Relaxed point defects in Ba5KB3O9Te (I4/mcm)

Each is one defect in a periodic cell, named by the atoms that it adds and removes. Nearby atoms may have rearranged, and its site needn't be the most stable one. Unless it was free, the lattice is the bulk crystal's, which may come from another functional.

One interstitial H atom (B12Ba20HK4O36Te4, atomic moments summing to 0.3 μB), loosely relaxed in r2SCAN:
77
Lattice="6.7404 6.7404 -7.6601 6.7404 6.7404 7.6601 6.7404 -6.7404 -7.6601" pbc="T T T"
O 10.067 -1.575 -10.386
O 11.926 3.492 -10.325
Ba 14.548 2.801 -9.751
Ba 10.828 1.021 -9.617
K 9.027 -2.286 -7.711
O 16.196 4.131 -7.664
K 11.228 4.415 -7.709
O 13.873 4.686 -7.715
B 15.204 5.075 -7.678
Te 6.765 -6.661 -7.633
Te 13.573 0.126 -7.648
O 8.802 0.355 -7.624
B 8.446 1.69 -7.615
O 7.109 2.043 -7.612
O 9.411 2.667 -7.576
O 15.513 6.42 -7.647
Ba 13.333 6.578 -5.815
Ba 6.803 -0.014 -5.692
Ba 10.731 1.04 -5.57
Ba 14.515 2.808 -5.574
Ba 5.734 -3.912 -5.512
Ba 7.834 3.96 -5.498
Ba 17.436 5.726 -5.523
Ba 9.605 7.829 -5.521
O 8.317 -3.277 -5.008
O 10.059 -1.582 -5.011
O 5.206 3.359 -4.975
O 10.268 5.25 -5.034
O 11.913 3.462 -4.948
O 16.802 8.377 -4.841
H 13.657 8.975 -4.599
B 8.935 -2.17 -4.462
B 4.599 2.234 -4.453
O 5.159 -1.564 -4.362
B 11.322 4.598 -4.427
O 15.065 5.218 -4.37
O 12.118 8.477 -4.354
O 8.375 1.599 -4.344
B 15.608 8.626 -4.275
Te 6.789 6.767 -3.835
O 8.4 -1.61 -3.292
O 5.145 1.65 -3.3
B 4.557 -2.162 -3.236
B 8.97 2.189 -3.214
B 15.657 4.604 -3.244
O 11.853 5.139 -3.244
B 11.441 8.993 -3.213
O 15.248 8.414 -2.975
O 3.364 -1.628 -2.781
O 10.275 8.374 -2.814
O 10.078 1.577 -2.662
O 8.422 3.362 -2.729
O 15.058 3.469 -2.728
O 11.995 10.075 -2.576
Ba 2.803 1.058 -2.156
Ba 10.719 -1.016 -2.113
Ba 12.463 2.801 -2.122
Ba 5.766 3.974 -2.115
Ba 6.753 0.003 -2.042
Ba 9.553 5.767 -2.046
Ba 13.513 6.709 -1.956
Ba 14.51 10.749 -1.914
O 4.669 0.324 -0.102
B 5.025 1.662 -0.096
O 6.352 2.02 -0.15
K 8.994 2.306 -0.012
O 4.049 2.629 -0.027
O 13.15 4.681 -0.016
B 11.82 5.05 0.021
O 11.492 6.398 -0.001
K 11.22 9.042 0.007
O 10.833 4.099 0.09
Ba 5.607 4.102 1.815
Ba 9.62 5.865 2.059
O 7.796 2.416 2.579
O 10.2 8.403 2.664
Te 6.771 6.662 3.81
